Relaxed point defects in AgCuHgSnSe4 (I-4)

Each is one defect in a periodic cell, named by the atoms that it adds and removes. Nearby atoms may have rearranged, and its site needn't be the most stable one. Unless it was free, the lattice is the bulk crystal's, which may come from another functional.

One Se vacancy (Ag6Cu6Hg6Se23Sn6, charge -2), relaxed in r2SCAN+rVV10:
47
Lattice="2.9085 -8.7254 -6.1261 2.9085 8.7254 -6.1261 8.7254 -2.9085 6.1261" pbc="T T T"
Cu 5.919 -2.889 -9.157
Cu 5.497 3.28 -8.898
Se 4.549 -4.331 -7.81
Se 4.543 1.475 -7.751
Se 7.394 -1.658 -7.736
Ag 3.01 -2.947 -6.262
Hg 11.562 -0.047 -6.197
Ag 2.998 2.908 -6.174
Ag 3.008 -8.635 -6.106
Hg 6.001 -0.235 -6.095
Ag 8.658 -3.186 -5.965
Hg 4.824 -6.616 -5.781
Se 7.041 -4.674 -4.596
Se 13.315 -4.329 -4.481
Se 10.072 -1.472 -4.501
Se 4.243 -1.418 -4.473
Se 7.4 1.416 -4.498
Se 4.343 4.427 -4.516
Sn 5.506 -8.427 -3.208
Cu 8.679 -5.742 -3.173
Sn 5.842 -2.97 -3.137
Sn 11.692 -2.881 -3.07
Cu 8.737 -0.013 -3.079
Cu 3.017 0.11 -3.036
Sn 5.827 2.888 -3.035
Se 10.196 -10.254 -1.706
Se 7.409 -7.192 -1.711
Se 10.144 -4.46 -1.734
Se 7.303 -1.379 -1.688
Se 1.582 -1.325 -1.661
Se 10.181 1.372 -1.687
Se 7.369 4.488 -1.667
Se 4.354 -4.448 -1.604
Se 4.21 1.581 -1.569
Ag 5.71 0.042 -0.123
Ag 5.945 -5.881 -0.034
Hg 8.774 -2.888 -0.026
Hg 8.803 2.972 0.003
Hg 3.066 -2.784 0.104
Se 10.261 -7.281 1.567
Se 7.202 -4.291 1.641
Se 10.299 -1.462 1.622
Se 7.189 1.531 1.557
Se 4.469 -1.34 1.742
Cu 5.821 -2.852 3.034
Sn 8.769 0.108 3.043
Sn 8.78 -5.765 3.055

One Se vacancy (Ag6Cu6Hg6Se23Sn6, charge -1, atomic moments summing to 0.7 μB), relaxed in r2SCAN+rVV10:
47
Lattice="2.9085 -8.7254 -6.1261 2.9085 8.7254 -6.1261 8.7254 -2.9085 6.1261" pbc="T T T"
Cu 5.887 -2.906 -9.12
Cu 5.491 3.269 -8.913
Se 7.397 -1.626 -7.777
Se 4.533 1.471 -7.762
Se 4.564 -4.403 -7.723
Ag 3 -2.943 -6.272
Hg 11.541 -0.034 -6.194
Ag 2.997 2.904 -6.181
Ag 3.032 -8.59 -6.072
Hg 5.995 -0.208 -6.102
Ag 8.663 -3.184 -5.978
Hg 4.921 -6.572 -5.655
Se 7.036 -4.647 -4.6
Se 13.321 -4.334 -4.47
Se 10.057 -1.468 -4.504
Se 4.24 -1.411 -4.496
Se 7.381 1.427 -4.488
Se 4.313 4.429 -4.501
Sn 5.601 -8.52 -3.281
Cu 8.677 -5.744 -3.19
Sn 5.819 -2.952 -3.13
Sn 11.677 -2.885 -3.073
Cu 8.739 0.008 -3.083
Cu 3.017 0.101 -3.045
Sn 5.806 2.896 -3.033
Se 7.356 -7.195 -1.757
Se 10.2 -10.242 -1.681
Se 10.132 -4.465 -1.734
Se 7.318 -1.385 -1.703
Se 1.574 -1.309 -1.652
Se 10.174 1.374 -1.679
Se 7.354 4.49 -1.671
Se 4.337 -4.447 -1.61
Se 4.217 1.548 -1.563
Ag 5.772 0.06 -0.132
Ag 5.916 -5.888 -0.042
Hg 8.779 -2.881 -0.023
Hg 8.81 2.981 -0.003
Hg 3.021 -2.801 0.09
Se 10.243 -7.27 1.565
Se 7.188 -4.293 1.625
Se 10.304 -1.464 1.627
Se 7.208 1.537 1.575
Se 4.52 -1.379 1.689
Cu 5.842 -2.865 3.04
Sn 8.781 0.098 3.044
Sn 8.762 -5.754 3.064

One Ag vacancy (Ag5Cu6Hg6Se24Sn6, charge -1), relaxed in r2SCAN+rVV10:
47
Lattice="2.9085 -8.7254 -6.1261 2.9085 8.7254 -6.1261 8.7254 -2.9085 6.1261" pbc="T T T"
Cu 5.77 -2.835 -9.268
Se 4.426 -4.255 -7.816
Se 7.231 -1.565 -7.781
Se 4.407 1.55 -7.776
Hg 5.662 -5.891 -6.055
Ag 2.908 -2.935 -6.12
Ag 8.743 -2.946 -6.126
Hg 5.814 -0.012 -6.128
Ag 8.717 2.902 -6.138
Se 4.13 -7.447 -4.599
Se 13.335 -4.197 -4.584
Se 7.321 -4.445 -4.494
Se 4.241 -1.407 -4.451
Se 10.1 -1.418 -4.479
Se 7.347 1.411 -4.465
Se 4.293 4.434 -4.484
Sn 5.793 -8.707 -3.09
Cu 2.972 -5.911 -3.133
Cu 8.732 -5.835 -3.082
Sn 5.804 -2.924 -3.061
Sn 11.669 -2.938 -3.087
Cu 8.738 0.005 -3.068
Cu 2.819 -0.063 -2.995
Sn 5.808 2.925 -3.032
Se 4.28 -4.47 -1.668
Se 10.136 -4.462 -1.666
Se 7.32 -1.364 -1.658
Se 4.27 1.372 -1.654
Se 10.123 1.389 -1.655
Se 7.335 -7.208 -1.646
Se 7.372 4.447 -1.649
Se 10.346 -10.394 -1.535
Se 1.321 -1.242 -1.532
Hg 8.803 -8.845 -0.082
Hg 2.857 -2.798 -0.073
Hg 8.727 -2.911 0.02
Ag 5.783 0.003 -0.009
Ag 11.634 0.03 -0.004
Hg 8.86 3.006 0.103
Se 7.206 1.503 1.612
Se 10.263 -7.352 1.655
Se 7.176 -4.329 1.662
Se 4.47 -1.518 1.68
Se 10.282 -1.488 1.656
Sn 8.77 -5.799 3.083
Cu 5.912 -2.826 3.144
Sn 8.699 -0.015 3.084

One Cu vacancy (Ag6Cu5Hg6Se24Sn6, charge -1), relaxed in r2SCAN+rVV10:
47
Lattice="2.9085 -8.7254 -6.1261 2.9085 8.7254 -6.1261 8.7254 -2.9085 6.1261" pbc="T T T"
Cu 5.827 -2.917 -9.192
Se 4.467 1.584 -7.889
Se 4.421 -4.268 -7.752
Se 7.22 -1.545 -7.778
Hg 5.734 0.06 -6.168
Ag 2.958 2.838 -6.19
Ag 2.962 -8.681 -6.05
Hg 5.765 -5.892 -6.079
Ag 8.72 -2.91 -6.137
Se 7.363 -4.41 -4.48
Se 13.165 -4.407 -4.458
Se 4.292 -1.425 -4.486
Se 10.093 -1.422 -4.486
Se 7.365 1.412 -4.505
Se 4.269 4.404 -4.515
Se 4.26 -7.192 -4.371
Sn 5.814 -8.744 -3.093
Cu 8.714 -5.823 -3.059
Cu 2.916 -0.024 -3.068
Cu 8.752 0.024 -3.08
Sn 5.824 2.918 -3.086
Sn 5.829 -2.917 -3.035
Sn 11.632 -2.893 -3.021
Se 4.261 -4.488 -1.79
Se 7.342 -1.336 -1.656
Se 4.315 1.372 -1.671
Se 10.146 1.381 -1.654
Se 7.33 4.46 -1.659
Se 10.132 -10.272 -1.608
Se 7.314 -7.203 -1.649
Se 10.128 -4.477 -1.637
Se 1.487 -1.346 -1.633
Ag 5.75 -5.755 -0.076
Hg 2.981 -2.975 -0.073
Hg 8.734 -2.898 0.01
Ag 5.797 0 -0.006
Hg 8.737 2.908 0.009
Hg 8.775 -8.626 0.067
Ag 11.577 -5.876 0.058
Se 7.154 -4.319 1.627
Se 4.459 -1.531 1.638
Se 10.284 -1.484 1.659
Se 7.177 1.484 1.656
Se 10.303 -7.354 1.776
Sn 8.736 -5.798 3.034
Cu 5.842 -2.892 3.066
Sn 8.725 -0.003 3.094

One Hg vacancy (Ag6Cu6Hg5Se24Sn6, charge -2), relaxed in r2SCAN+rVV10:
47
Lattice="2.9085 -8.7254 -6.1261 2.9085 8.7254 -6.1261 8.7254 -2.9085 6.1261" pbc="T T T"
Cu 5.938 -2.827 -9.081
Sn 8.664 -0.059 -9.141
Cu 5.723 2.812 -9.137
Se 4.402 -4.219 -7.761
Se 7.054 -1.284 -7.638
Se 4.567 1.327 -7.642
Ag 8.575 -2.825 -6.265
Ag 3.011 2.832 -6.244
Hg 5.859 -5.778 -6.121
Hg 11.572 0.023 -6.111
Hg 5.816 5.744 -6.118
Ag 2.909 8.706 -6.11
Ag 3.003 -2.768 -5.984
Ag 8.631 2.765 -6.008
Se 4.532 -1.238 -4.607
Se 7.109 1.225 -4.619
Se 4.296 -7.216 -4.49
Se 7.381 -4.363 -4.457
Se 10.05 -1.445 -4.497
Se 13.182 -4.417 -4.435
Se 4.233 4.393 -4.446
Cu 2.981 -0.114 -3.175
Cu 8.65 0.084 -3.168
Cu 8.741 -5.806 -3.068
Sn 5.733 -2.872 -3.097
Sn 5.874 2.853 -3.129
Sn 11.638 2.891 -3.057
Cu 8.726 5.805 -3.065
Sn 11.687 -2.819 -3.012
Se 7.296 -7.161 -1.674
Se 4.313 -4.52 -1.662
Se 10.184 -4.469 -1.662
Se 1.531 -1.363 -1.675
Se 7.339 -1.382 -1.678
Se 10.109 1.334 -1.675
Se 4.279 1.374 -1.694
Se 10.133 -10.264 -1.649
Se 7.291 4.464 -1.645
Ag 5.804 -0.002 -0.062
Hg 8.75 -2.92 -0.023
Hg 8.745 2.947 0.007
Se 10.293 -7.317 1.647
Se 7.174 -4.354 1.631
Se 4.449 -1.498 1.647
Se 10.295 -1.496 1.64
Se 7.18 1.474 1.634
Sn 8.756 0.009 3.074

One Hg vacancy (Ag6Cu6Hg5Se24Sn6, charge -1, atomic moments summing to 0.8 μB), relaxed in r2SCAN+rVV10:
47
Lattice="2.9085 -8.7254 -6.1261 2.9085 8.7254 -6.1261 8.7254 -2.9085 6.1261" pbc="T T T"
Sn 8.66 -0.041 -9.15
Cu 5.911 -2.828 -9.098
Cu 5.733 2.809 -9.136
Se 4.392 -4.223 -7.759
Se 7.041 -1.319 -7.652
Se 4.587 1.336 -7.644
Ag 8.597 -2.827 -6.254
Ag 3.001 2.842 -6.248
Hg 5.866 -5.761 -6.117
Hg 11.584 0.028 -6.123
Hg 5.818 5.752 -6.114
Ag 3.021 -2.761 -5.98
Ag 8.635 2.763 -6.007
Se 4.532 -1.23 -4.596
Se 7.107 1.231 -4.611
Se 4.288 -7.209 -4.498
Se 7.381 -4.356 -4.454
Se 13.185 -4.413 -4.462
Se 10.062 -1.436 -4.493
Se 4.229 4.386 -4.448
Cu 2.98 -0.105 -3.161
Cu 8.65 0.086 -3.166
Cu 8.744 -5.801 -3.065
Sn 5.729 -2.871 -3.089
Sn 5.863 2.843 -3.111
Sn 11.646 2.887 -3.065
Cu 8.727 5.807 -3.07
Sn 11.686 -2.838 -3.015
Se 10.134 -10.266 -1.656
Se 7.29 -7.157 -1.672
Se 10.187 -4.475 -1.656
Se 1.533 -1.37 -1.674
Se 7.337 -1.386 -1.676
Se 10.105 1.324 -1.676
Se 4.272 1.368 -1.678
Se 4.313 -4.524 -1.648
Se 7.293 4.476 -1.648
Ag 5.806 -0.009 -0.063
Hg 8.748 -2.917 -0.017
Ag 0.012 -0.011 -0.004
Hg 8.724 2.935 0.013
Se 10.306 -7.324 1.642
Se 7.172 -4.359 1.632
Se 10.3 -1.5 1.638
Se 7.168 1.469 1.633
Se 4.44 -1.495 1.653
Sn 8.755 0.007 3.066

One Sn vacancy (Ag6Cu6Hg6Se24Sn5, charge -4), loosely relaxed in r2SCAN+rVV10:
47
Lattice="2.9085 -8.7254 -6.1261 2.9085 8.7254 -6.1261 8.7254 -2.9085 6.1261" pbc="T T T"
Cu 5.845 -3.109 -9.281
Sn 8.75 -0.044 -9.19
Cu 5.777 2.927 -9.075
Se 7.182 -1.576 -7.835
Se 4.433 -4.318 -7.702
Se 4.397 1.528 -7.652
Hg 5.96 -6.215 -6.23
Ag 8.797 -3.026 -6.241
Ag 2.913 -2.884 -6.114
Hg 11.614 -0.029 -6.12
Hg 6.282 0.134 -6.025
Ag 8.593 2.762 -6.049
Ag 2.974 3.133 -5.959
Hg 5.348 5.758 -6.012
Se 7.31 -4.44 -4.524
Se 10.057 -1.458 -4.477
Se 4.358 -1.387 -4.544
Se 4.25 -7.213 -4.41
Se 13.211 -4.465 -4.435
Se 7.261 1.551 -4.217
Se 4.496 4.23 -4.225
Cu 8.753 -5.837 -3.145
Sn 5.784 -2.944 -3.074
Cu 8.747 0.085 -3.141
Sn 11.696 -2.879 -3.047
Cu 3.092 0.078 -3.048
Sn 11.565 2.901 -3.018
Cu 8.598 5.807 -3.008
Se 4.512 1.539 -1.893
Se 7.152 4.33 -1.886
Se 1.556 -1.307 -1.763
Se 10.119 -10.293 -1.684
Se 7.318 -7.149 -1.659
Se 10.13 -4.445 -1.684
Se 7.329 -1.365 -1.697
Se 4.279 -4.394 -1.566
Se 10.11 1.36 -1.578
Ag 5.672 0.059 -0.148
Hg 8.546 3.278 -0.095
Hg 8.681 -2.873 0.02
Ag 0.026 -0.026 -0.002
Se 7.138 -4.325 1.64
Se 4.423 -1.491 1.58
Se 7.214 1.461 1.564
Se 10.248 -7.31 1.674
Se 10.286 -1.502 1.658
Sn 8.743 0.038 3.068

One Sn vacancy (Ag6Cu6Hg6Se24Sn5, charge -3, atomic moments summing to 0.8 μB), loosely relaxed in r2SCAN+rVV10:
47
Lattice="2.9085 -8.7254 -6.1261 2.9085 8.7254 -6.1261 8.7254 -2.9085 6.1261" pbc="T T T"
Cu 5.816 -3.041 -9.221
Sn 8.739 -0.049 -9.186
Cu 5.796 2.942 -9.086
Se 7.186 -1.571 -7.782
Se 4.455 -4.334 -7.686
Se 4.423 1.515 -7.682
Hg 5.993 -6.247 -6.219
Ag 8.8 -3.04 -6.24
Ag 2.923 -2.898 -6.12
Hg 11.627 -0.017 -6.131
Ag 8.598 2.788 -6.093
Hg 6.195 0.146 -5.981
Ag 2.982 3.052 -6.042
Hg 5.407 5.756 -5.999
Se 7.316 -4.441 -4.522
Se 10.051 -1.452 -4.483
Se 4.342 -1.395 -4.536
Se 4.257 -7.214 -4.415
Se 13.207 -4.455 -4.449
Se 4.375 4.259 -4.261
Se 7.338 1.549 -4.234
Cu 8.751 -5.836 -3.138
Sn 5.798 -2.939 -3.076
Cu 8.749 0.041 -3.09
Sn 11.681 -2.895 -3.047
Cu 3.096 0.08 -3.029
Sn 11.579 2.914 -3.028
Cu 8.612 5.801 -3.028
Se 4.53 1.569 -1.936
Se 7.163 4.345 -1.893
Se 10.12 -10.284 -1.694
Se 7.313 -7.155 -1.663
Se 10.129 -4.459 -1.676
Se 7.308 -1.359 -1.661
Se 1.561 -1.318 -1.744
Se 4.281 -4.378 -1.571
Se 10.1 1.377 -1.581
Ag 5.627 0.098 -0.15
Hg 8.51 3.24 -0.08
Hg 8.703 -2.881 0.026
Ag 0.026 -0.009 -0.017
Se 7.135 -4.324 1.637
Se 4.422 -1.49 1.584
Se 7.203 1.454 1.571
Se 10.25 -7.314 1.676
Se 10.299 -1.511 1.661
Sn 8.757 0.039 3.066

One interstitial Se atom (Ag6Cu6Hg6Se25Sn6, charge -2), loosely relaxed in r2SCAN+rVV10:
49
Lattice="2.9085 -8.7254 -6.1261 2.9085 8.7254 -6.1261 8.7254 -2.9085 6.1261" pbc="T T T"
Cu 5.936 -2.851 -9.202
Se 4.431 -4.198 -7.924
Se 7.304 -1.522 -7.768
Se 4.43 1.556 -7.833
Se 12.501 -2.184 -7.226
Ag 8.882 -2.961 -6.181
Hg 5.783 0.015 -6.153
Ag 8.687 2.842 -6.161
Hg 5.868 -5.265 -6.076
Hg 5.734 5.617 -6.115
Hg 11.46 -0.103 -6.005
Se 4.332 -1.661 -4.673
Se 4.441 -7.127 -4.521
Se 13.328 -4.318 -4.469
Se 7.296 1.381 -4.494
Se 4.18 4.314 -4.523
Se 7.537 -4.354 -4.344
Se 9.927 -1.448 -4.266
Cu 2.984 -0.309 -3.321
Sn 5.859 -8.695 -3.073
Cu 2.947 -5.872 -3.134
Sn 11.641 -2.954 -3.055
Sn 11.549 2.876 -3.149
Cu 8.862 -5.873 -3.044
Sn 5.855 -2.903 -3.045
Sn 5.726 2.853 -3.002
Cu 8.538 0.025 -2.931
Se 3.912 1.429 -1.855
Se 7.348 4.572 -1.927
Se 1.574 -1.544 -1.789
Se 4.326 -4.491 -1.707
Se 9.977 1.497 -1.679
Se 7.385 -7.183 -1.635
Se 10.076 -4.402 -1.617
Se 7.069 -1.237 -1.518
Ag 11.478 -6.014 -0.166
Ag 11.557 0.101 -0.237
Ag 0.314 0.064 -0.125
Ag 5.435 0.42 -0.094
Hg 8.656 -2.672 0.032
Hg 8.653 3.243 0.023
Se 10.541 -1.648 1.416
Se 4.308 -1.435 1.432
Se 7.108 1.661 1.391
Se 7.153 -4.313 1.542
Se 10.217 -7.394 1.625
Cu 5.953 -2.587 2.783
Se 7.159 -0.357 3.025
Sn 9.548 -0.965 3.832

One interstitial Se atom (Ag6Cu6Hg6Se25Sn6, charge -1, atomic moments summing to 0.8 μB), loosely relaxed in r2SCAN+rVV10:
49
Lattice="2.9085 -8.7254 -6.1261 2.9085 8.7254 -6.1261 8.7254 -2.9085 6.1261" pbc="T T T"
Cu 5.941 -2.894 -9.221
Se 4.477 -4.214 -7.875
Se 4.452 1.516 -7.86
Se 7.294 -1.548 -7.789
Se 12.425 -2.144 -7.178
Ag 8.913 -2.949 -6.234
Hg 5.793 -0.026 -6.16
Ag 8.669 2.886 -6.098
Hg 5.768 5.601 -6.12
Hg 5.893 -5.35 -6.017
Hg 11.414 0.036 -6.023
Se 4.3 -1.594 -4.614
Se 4.389 -7.145 -4.542
Se 13.313 -4.391 -4.494
Se 7.298 1.35 -4.495
Se 4.187 4.29 -4.545
Se 7.541 -4.286 -4.368
Se 9.957 -1.447 -4.326
Cu 2.944 -0.257 -3.239
Sn 5.828 -8.692 -3.079
Cu 2.923 -5.84 -3.148
Cu 8.811 -5.83 -3.058
Sn 11.651 -2.961 -3.102
Sn 11.568 2.897 -3.124
Sn 5.845 -2.883 -3.042
Cu 8.575 -0.013 -2.963
Sn 5.718 2.823 -3.04
Se 7.334 4.494 -1.936
Se 3.947 1.443 -1.794
Se 7.317 -7.116 -1.663
Se 4.33 -4.501 -1.719
Se 1.553 -1.516 -1.72
Se 10.022 1.434 -1.701
Se 10.119 -4.423 -1.641
Se 7.141 -1.274 -1.522
Ag 11.597 0.032 -0.246
Ag 11.544 -5.973 -0.144
Ag 0.208 0.121 -0.142
Ag 5.511 0.316 -0.136
Hg 8.705 -2.764 0.016
Hg 8.703 3.14 -0.044
Se 7.069 1.679 1.408
Se 10.507 -1.624 1.457
Se 4.317 -1.435 1.452
Se 10.224 -7.35 1.614
Se 7.156 -4.281 1.589
Cu 5.943 -2.537 2.847
Se 7.125 -0.276 3.031
Sn 9.514 -0.898 3.81

One interstitial Ag atom (Ag7Cu6Hg6Se24Sn6, charge +1), relaxed in r2SCAN+rVV10:
49
Lattice="2.9085 -8.7254 -6.1261 2.9085 8.7254 -6.1261 8.7254 -2.9085 6.1261" pbc="T T T"
Cu 5.705 -2.891 -9.168
Sn 8.725 -0.022 -9.145
Se 7.168 -1.548 -7.778
Se 4.465 1.642 -7.753
Se 4.54 -4.496 -7.688
Ag 8.705 2.822 -6.194
Ag 8.687 -2.861 -6.148
Hg 5.81 0.015 -6.106
Ag 2.928 2.922 -6.089
Hg 5.844 5.78 -6.069
Hg 6.068 -6.004 -5.855
Se 13.229 -4.217 -4.53
Se 4.274 -1.476 -4.538
Se 10.054 -1.333 -4.532
Se 7.327 1.441 -4.464
Se 4.251 -7.264 -4.448
Se 7.477 -4.374 -4.412
Se 4.232 4.448 -4.448
Cu 2.928 -5.763 -3.092
Ag 11.648 -5.829 -3.063
Sn 5.819 -2.918 -3.066
Cu 2.932 -0.081 -3.133
Cu 8.746 0.08 -3.097
Cu 8.891 -5.822 -3.046
Sn 11.626 -2.715 -3.048
Sn 5.79 2.946 -3.049
Cu 8.703 5.774 -3.037
Se 7.365 -7.158 -1.699
Se 1.574 -1.413 -1.665
Se 7.34 -1.327 -1.714
Se 4.237 1.377 -1.723
Se 10.066 -10.299 -1.631
Se 4.326 -4.453 -1.65
Se 10.05 -4.21 -1.578
Se 10.158 1.351 -1.641
Se 7.291 4.466 -1.607
Ag 11.641 -5.815 -0.182
Ag 5.628 -0.133 -0.169
Ag 0.148 0.093 -0.168
Hg 8.74 -8.636 0.02
Hg 8.738 2.906 -0.021
Hg 8.415 -2.743 0.207
Se 10.33 -7.26 1.61
Se 10.299 -1.561 1.617
Se 7.138 1.301 1.566
Se 7.086 -4.423 1.679
Se 4.468 -1.507 1.684
Sn 8.756 -5.827 3.068
Sn 8.753 -0.144 3.1

One interstitial Cu atom (Ag6Cu7Hg6Se24Sn6, charge +1), relaxed in r2SCAN+rVV10:
49
Lattice="2.9085 -8.7254 -6.1261 2.9085 8.7254 -6.1261 8.7254 -2.9085 6.1261" pbc="T T T"
Cu 5.664 -2.886 -9.171
Sn 8.731 -0.012 -9.16
Se 7.15 -1.539 -7.81
Se 4.468 1.63 -7.778
Se 4.482 -4.44 -7.739
Ag 8.638 -2.854 -6.152
Ag 8.706 2.819 -6.209
Hg 5.8 0.013 -6.108
Ag 2.955 2.894 -6.071
Ag 2.913 8.688 -6.121
Hg 6.027 -5.978 -5.9
Se 10.049 -1.335 -4.571
Se 4.242 -7.27 -4.464
Se 13.026 -4.394 -4.476
Se 4.284 -1.467 -4.509
Se 7.331 1.44 -4.47
Se 4.225 4.478 -4.467
Se 7.464 -4.388 -4.411
Cu 2.941 -5.764 -3.102
Sn 11.608 -2.713 -3.073
Cu 2.925 -0.089 -3.097
Cu 8.746 0.058 -3.108
Sn 5.769 2.951 -3.082
Cu 8.726 5.793 -3.063
Cu 8.924 -5.805 -3.037
Sn 5.837 -2.912 -3.048
Cu 11.625 -5.847 -2.868
Se 7.379 -7.152 -1.712
Se 7.344 -1.31 -1.686
Se 10.208 1.304 -1.678
Se 4.269 1.365 -1.704
Se 7.252 4.509 -1.656
Se 10.098 -10.327 -1.619
Se 4.322 -4.442 -1.647
Se 10.12 -4.266 -1.619
Se 1.52 -1.371 -1.631
Hg 8.709 2.877 -0.218
Ag 11.661 -5.803 -0.141
Ag 5.753 0.002 -0.055
Hg 8.76 -8.643 -0.008
Hg 2.943 -2.9 0.039
Hg 8.453 -2.782 0.168
Se 10.334 -7.264 1.605
Se 10.312 -1.586 1.612
Se 7.299 1.438 1.643
Se 7.096 -4.426 1.664
Se 4.489 -1.476 1.664
Sn 8.774 -5.815 3.054
Sn 8.77 -0.163 3.095

One interstitial Hg atom (Ag6Cu6Hg7Se24Sn6, charge +2), loosely relaxed in r2SCAN+rVV10:
49
Lattice="2.9085 -8.7254 -6.1261 2.9085 8.7254 -6.1261 8.7254 -2.9085 6.1261" pbc="T T T"
Cu 5.898 -2.888 -9.099
Sn 8.607 0.055 -9.073
Se 4.409 1.617 -7.762
Se 7.155 -1.479 -7.657
Se 4.637 -4.207 -7.56
Hg 5.649 5.367 -6.615
Ag 8.697 -2.853 -6.112
Hg 11.659 -0.082 -6.066
Ag 8.851 2.783 -6.109
Hg 5.653 0.087 -6.022
Ag 2.99 2.983 -6.002
Hg 5.878 -5.789 -5.779
Se 4.184 -7.352 -4.558
Se 7.387 1.393 -4.48
Se 4.383 4.525 -4.451
Se 7.602 -4.452 -4.386
Se 4.287 -1.52 -4.433
Se 10.058 -1.401 -4.426
Se 13.089 -4.523 -4.324
Cu 2.903 -5.876 -3.157
Sn 5.957 -2.956 -3.09
Sn 5.928 2.958 -3.079
Sn 11.608 -2.871 -2.986
Cu 3.031 -0.068 -2.985
Cu 8.715 0.042 -3.018
Cu 8.962 -5.857 -2.946
Se 4.506 -4.681 -1.793
Se 7.439 -7.24 -1.69
Se 1.48 -1.381 -1.668
Se 10.223 1.322 -1.663
Se 4.201 1.641 -1.709
Se 7.333 4.628 -1.679
Se 10.238 -10.286 -1.631
Se 7.222 -1.263 -1.592
Se 10.09 -4.315 -1.505
Ag 4.718 -0.703 -0.82
Hg 9 3.19 -0.343
Ag 11.61 -5.792 -0.071
Hg 8.664 -2.696 0.105
Ag 11.5 5.566 0.052
Se 10.315 -7.314 1.605
Se 7.151 -4.295 1.609
Se 4.066 -1.713 1.625
Hg 6.099 -0.214 1.616
Se 10.393 -1.526 1.703
Se 7.685 1.652 1.829
Sn 8.727 -5.82 2.959
Cu 5.863 -2.75 2.982
Sn 9.072 -0.02 3.316

One interstitial Sn atom (Ag6Cu6Hg6Se24Sn7, charge +2), relaxed in r2SCAN+rVV10:
49
Lattice="2.9085 -8.7254 -6.1261 2.9085 8.7254 -6.1261 8.7254 -2.9085 6.1261" pbc="T T T"
Ag 5.85 -0.03 -12.172
Cu 5.803 -3.034 -9.169
Sn 8.67 -0.047 -9.173
Se 4.546 1.432 -7.883
Se 7.131 -1.607 -7.792
Se 4.41 -4.475 -7.706
Ag 3.347 3.262 -6.667
Ag 2.998 -2.901 -6.221
Ag 8.594 -2.865 -6.054
Hg 5.986 -5.886 -6.047
Hg 5.797 -0.076 -6.044
Hg 11.516 0.156 -6.01
Se 7.4 1.403 -4.556
Se 4.298 -7.228 -4.49
Se 4.254 -1.469 -4.454
Se 10.01 -1.395 -4.458
Se 4.44 4.408 -4.537
Se 7.433 -4.456 -4.385
Se 13.104 -4.368 -4.395
Cu 2.938 -5.787 -3.123
Cu 8.571 -0.078 -3.103
Sn 5.796 2.737 -3.092
Cu 8.655 5.766 -3.11
Cu 8.77 -5.891 -2.983
Sn 5.85 -2.927 -3.039
Sn 11.506 -2.861 -3.003
Cu 2.945 -0.043 -3.039
Se 10.054 1.427 -1.87
Se 7.064 4.549 -1.768
Se 4.307 -4.474 -1.674
Se 1.457 -1.327 -1.65
Se 7.25 -7.19 -1.647
Se 10.102 -4.46 -1.578
Se 7.243 -1.311 -1.578
Se 4.367 1.241 -1.599
Se 9.819 -10.503 -1.373
Hg 8.921 3.476 -0.436
Hg 3.071 -2.748 -0.13
Ag 5.839 -5.73 -0.007
Hg 8.757 -2.797 -0.018
Ag 5.929 0.144 0.2
Sn 10.216 1.334 1.324
Se 10.341 -7.285 1.598
Se 7.193 -4.247 1.611
Se 4.473 -1.454 1.648
Se 10.2 -1.5 1.843
Se 7.361 1.424 1.883
Sn 8.784 -5.759 2.943
Sn 8.485 -0.318 3.453

Se in place of one Ag atom (Ag5Cu6Hg6Se25Sn6, charge +3), loosely relaxed in r2SCAN+rVV10:
48
Lattice="2.9085 -8.7254 -6.1261 2.9085 8.7254 -6.1261 8.7254 -2.9085 6.1261" pbc="T T T"
Se 5.816 -0.063 -11.683
Cu 5.794 2.934 -9.157
Cu 5.869 -2.905 -9.114
Sn 8.809 -0.156 -9.083
Se 4.378 -4.246 -7.795
Se 7.218 -1.587 -7.655
Se 4.431 1.571 -7.73
Hg 5.934 -5.75 -6.292
Ag 8.663 -3.077 -6.077
Hg 11.667 -0.052 -6.086
Ag 2.959 2.999 -6.138
Hg 5.77 0.008 -6.04
Se 4.202 -1.474 -4.523
Se 10.024 -1.458 -4.525
Se 7.379 1.423 -4.489
Se 4.275 4.454 -4.459
Se 7.268 -4.498 -4.422
Se 4.295 -7.251 -4.34
Se 13.141 -4.435 -4.306
Cu 2.89 0.014 -3.183
Cu 8.727 -5.83 -3.057
Cu 8.734 0.007 -3.117
Sn 5.853 2.947 -3.081
Sn 5.764 -2.895 -3.027
Sn 11.517 -2.797 -2.934
Se 10.117 -10.259 -1.754
Se 1.552 -1.316 -1.76
Se 7.365 -7.232 -1.669
Se 7.319 -1.319 -1.685
Se 4.325 1.32 -1.729
Se 10.22 1.326 -1.747
Se 7.351 4.529 -1.663
Se 4.294 -4.47 -1.63
Se 10.026 -4.422 -1.631
Hg 8.686 2.773 -0.218
Ag 5.833 -5.885 -0.077
Ag 11.557 -5.825 -0.098
Hg 2.857 -2.871 -0.029
Ag 5.858 0.092 -0.024
Hg 8.634 -2.819 0.067
Se 10.301 -7.339 1.611
Se 7.135 -4.36 1.584
Se 4.481 -1.48 1.561
Se 10.307 -1.439 1.569
Se 7.22 1.595 1.611
Sn 8.766 -5.782 2.978
Cu 5.852 -2.872 2.973
Sn 8.726 0.01 3.006
